Relaxed structures: In0.75Al0.25P/InP on In0.75Al0.25P(110)

Each layer is strained to the substrate's lattice, and an alloy is one quasirandom cell.

Bulk InP, strained in its (110) plane (InP), relaxed in r2SCAN+rVV10:
{"group": "Imm2", "cell": {"a": 4.087, "b": 4.216, "c": 5.78}, "sites": [["In", "2a", 0, 0, 0.0029], ["P", "2b", 0, 0.5, 0.2471]]}

A superlattice of the two layers (8 Al, 56 In and 64 P atoms), relaxed in r2SCAN:
128
Lattice="8.1741 0 0 0 11.56 0 0 0 33.1893" pbc="T T T"
In 8.173 0.01 1.022
P 2.047 4.307 0.999
P 6.125 4.297 1.02
In 4.088 5.781 1.019
P 6.129 10.084 1.024
In 4.085 0.013 1.078
In 8.171 5.782 1.058
P 2.043 10.081 1.064
P 0.002 1.475 3.095
In 2.062 2.936 3.127
In 6.11 8.649 3.116
P 4.078 1.389 3.236
In 6.107 2.937 3.165
P 4.086 7.132 3.173
P 8.173 7.172 3.201
In 2.062 8.65 3.168
P 2.043 4.534 5.118
Al 4.069 5.827 5.144
P 6.028 10.21 5.112
In 0.022 11.537 5.131
P 6.13 4.567 5.15
Al 0.017 5.836 5.151
Al 4.072 11.549 5.157
P 2.15 10.124 5.251
P 4.088 1.394 7.062
In 2.063 2.929 7.101
In 6.111 2.934 7.112
P 3.985 7.24 7.063
P 0.103 7.268 7.057
Al 2.062 8.656 7.129
In 6.115 8.652 7.109
P 0 1.479 7.151
P 2.047 9.984 9.114
P 2.054 4.32 9.205
P 6.123 4.349 9.203
In 0.018 5.82 9.184
In 4.073 5.818 9.184
P 6.132 10.07 9.207
In 0.023 11.538 9.191
In 4.069 11.54 9.193
P 0.008 1.453 11.263
In 2.062 2.924 11.31
In 6.11 2.929 11.311
P 4.087 7.146 11.347
In 2.061 8.658 11.3
In 6.115 8.655 11.306
P 4.076 1.368 11.354
P 0.002 7.176 11.351
P 2.044 4.528 13.294
P 6.131 4.555 13.305
Al 0.017 5.829 13.294
Al 4.071 5.82 13.302
P 6.029 10.216 13.299
In 0.021 11.545 13.318
Al 4.072 11.554 13.295
P 2.15 10.129 13.387
P 4.087 1.405 15.195
P 3.985 7.229 15.22
P 0.103 7.267 15.192
P 0.001 1.491 15.337
In 2.065 2.939 15.288
In 6.11 2.942 15.282
Al 2.064 8.648 15.259
In 6.113 8.644 15.285
P 2.045 9.985 17.233
In 0.019 5.826 17.32
In 4.066 11.529 17.306
P 2.049 4.326 17.401
P 6.127 4.362 17.374
In 4.07 5.826 17.357
P 6.132 10.074 17.378
In 0.024 11.527 17.36
P 4.082 1.395 19.42
In 6.131 2.886 19.443
In 2.041 8.683 19.429
P 0.005 1.397 19.46
In 2.044 2.884 19.479
P 0.001 7.201 19.456
P 4.087 7.213 19.476
In 6.134 8.68 19.489
P 2.043 10.09 21.546
In 0.001 0.009 21.58
In 4.086 0.01 21.554
P 2.045 4.301 21.579
P 6.13 4.292 21.559
In 4.089 5.778 21.567
In 8.173 5.777 21.559
P 6.131 10.095 21.587
P 0.001 1.42 23.684
P 4.086 1.414 23.672
In 2.045 2.895 23.686
In 6.129 2.894 23.677
P -0.001 7.192 23.669
P 4.087 7.193 23.674
In 2.044 8.674 23.659
In 6.13 8.672 23.683
In 0.001 0.001 25.785
In 4.085 0.003 25.785
P 2.044 4.309 25.789
P 6.129 4.308 25.784
In 0 5.787 25.785
In 4.086 5.786 25.785
P 2.043 10.08 25.777
P 6.13 10.085 25.788
P 0 1.419 27.888
P 4.086 1.413 27.899
In 2.044 2.895 27.892
In 6.129 2.895 27.893
P 4.086 7.195 27.896
P 8.173 7.194 27.9
In 2.043 8.673 27.893
In 6.129 8.672 27.893
In 0 0.001 29.989
In 4.085 0.002 30.014
P 2.044 4.308 29.998
P 6.129 4.306 30.004
In 4.086 5.787 30.007
In 8.173 5.786 30.015
P 2.042 10.082 30.006
P 6.13 10.087 29.995
P 0 1.407 32.095
P 4.085 1.404 32.135
In 2.042 2.886 32.095
In 6.129 2.885 32.106
P 4.087 7.207 32.113
P 8.172 7.196 32.132
In 2.04 8.682 32.125
In 6.132 8.683 32.103
